Relaxed surfaces of Zn2HfO4 (C2/m)

Miller indices refer to the conventional cell with roughly a = 11.3 Å, b = 3.3 Å, c = 5.2 Å, beta = 107.0°. A slab's termination, or an adsorbate's site, needn't be the most stable one. Unless it was free, the lattice is the bulk crystal's, which may come from another functional.

A (100) slab (3 Hf, 12 O and 6 Zn atoms), relaxed in r2SCAN+rVV10:
21
Lattice="3.2378 0 0 0 5.2256 0 0 0 28.7406" pbc="T T F"
Zn 0 1.105 7.817
O 1.619 2.036 7.764
O 0 4.505 8.287
Hf 1.619 3.549 9.174
O 0 2.576 10.126
O 1.619 5.014 10.682
Zn 0 0.896 10.988
Zn 1.619 4.441 12.624
O 0 0.312 12.931
O 1.619 2.729 13.403
Hf 0 1.818 14.37
O 1.619 0.906 15.337
O 0 3.323 15.81
Zn 1.619 4.419 16.117
Zn 0 2.739 17.753
O 1.619 3.847 18.058
O 0 1.059 18.614
Hf 1.619 0.086 19.567
O 0 4.355 20.454
Zn 0 2.53 20.924
O 1.619 1.599 20.977
